Relaxed structures from a DFT study of MoI2 adsorbed on Si-terminated Mo5Si3(110)

They can include metastable forms and reference structures, such as a clean host or a free molecule. Learned potentials proposed many of the starting structures, and made any amorphous part.

A slab (I2Mo31Si24), relaxed in rev-vdW-DF2 with the first 21 atoms held:
57
Lattice="10.0396 0 0 -0.743 10.012 0 0 0 22.5" pbc="T T F"
Si 9.141 0.834 6
Si 7.344 2.503 6
Si 5.547 4.172 6
Si 3.75 5.84 6
Si 1.953 7.509 6
Si 0.156 9.178 6
Mo 6.842 0.161 7.01
Mo 1.4 1.508 7.01
Mo 3.248 3.498 7.01
Mo 7.846 4.845 7.01
Mo -0.346 6.835 7.01
Mo 4.251 8.183 7.01
Si 4.121 0.834 7.129
Si 0.527 4.172 7.129
Si 6.973 7.509 7.129
Mo 8.93 2.409 8.058
Mo 5.758 2.597 8.058
Mo 5.335 5.746 8.058
Mo 2.164 5.935 8.058
Mo 1.741 9.083 8.058
Mo 8.61 9.272 8.058
Mo 5.005 0.01 9.434
Si 0.77 0.829 9.373
Si 7.481 0.813 9.406
Mo 3.231 1.653 9.41
Mo 1.409 3.345 9.41
Si 3.865 4.162 9.37
Si 7.221 4.164 9.384
Mo -0.361 4.992 9.434
Mo 7.865 6.673 9.423
Si 0.257 7.521 9.406
Si 3.618 7.51 9.384
Mo 6.072 8.337 9.423
Mo 8.912 2.442 10.75
Mo 5.764 2.557 10.733
Mo 5.302 5.712 10.741
Mo 2.122 5.937 10.732
Mo 1.776 9.069 10.749
Mo 8.62 9.283 10.765
Mo 1.404 1.512 11.712
Mo 3.247 3.498 11.723
Si 6.913 7.445 11.66
Mo 6.771 0.164 11.849
Si 4.064 0.88 11.789
Si 0.576 4.118 11.789
Mo 7.85 4.836 11.81
Mo -0.338 6.764 11.85
Mo 4.241 8.188 11.81
Si 7.332 2.511 12.814
Si 5.516 4.133 12.77
Si 3.712 5.807 12.77
Si 1.961 7.498 12.814
Si 9.195 0.921 12.851
Si 0.238 9.238 12.851
Mo 7.983 8.598 13.439
I 8.688 6.022 14.368
I 5.362 9.11 14.367

A slab (I2Mo31Si24), relaxed in rev-vdW-DF2 with the first 21 atoms held:
57
Lattice="10.0396 0 0 -0.743 10.012 0 0 0 22.5" pbc="T T F"
Si 9.141 0.834 6
Si 7.344 2.503 6
Si 5.547 4.172 6
Si 3.75 5.84 6
Si 1.953 7.509 6
Si 0.156 9.178 6
Mo 6.842 0.161 7.01
Mo 1.4 1.508 7.01
Mo 3.248 3.498 7.01
Mo 7.846 4.845 7.01
Mo -0.346 6.835 7.01
Mo 4.251 8.183 7.01
Si 4.121 0.834 7.129
Si 0.527 4.172 7.129
Si 6.973 7.509 7.129
Mo 8.93 2.409 8.058
Mo 5.758 2.597 8.058
Mo 5.335 5.746 8.058
Mo 2.164 5.935 8.058
Mo 1.741 9.083 8.058
Mo 8.61 9.272 8.058
Mo 5.009 0.013 9.434
Si 0.783 0.844 9.369
Si 7.466 0.842 9.384
Mo 3.239 1.661 9.41
Mo 1.417 3.353 9.41
Si 3.878 4.177 9.372
Si 7.205 4.194 9.407
Mo -0.357 4.996 9.434
Mo 7.872 6.681 9.423
Si 0.287 7.508 9.384
Si 3.649 7.496 9.407
Mo 6.08 8.345 9.423
Mo 8.923 2.45 10.732
Mo 5.775 2.563 10.75
Mo 2.128 5.949 10.75
Mo 1.782 9.08 10.732
Mo 8.642 9.307 10.741
Mo 5.324 5.734 10.767
Mo 1.4 1.508 11.723
Mo 3.245 3.494 11.711
Si 7.031 7.572 11.66
Mo 6.837 0.17 11.809
Si 4.071 0.888 11.789
Si 0.585 4.126 11.788
Mo 7.917 4.842 11.849
Mo -0.337 6.832 11.81
Mo 4.243 8.253 11.85
Si 9.171 0.875 12.77
Si 7.356 2.495 12.815
Si 1.944 7.521 12.814
Si 0.193 9.212 12.77
Si 5.494 4.083 12.853
Si 3.666 5.78 12.852
Mo 5.96 6.419 13.438
I 8.582 5.906 14.366
I 5.257 8.996 14.367
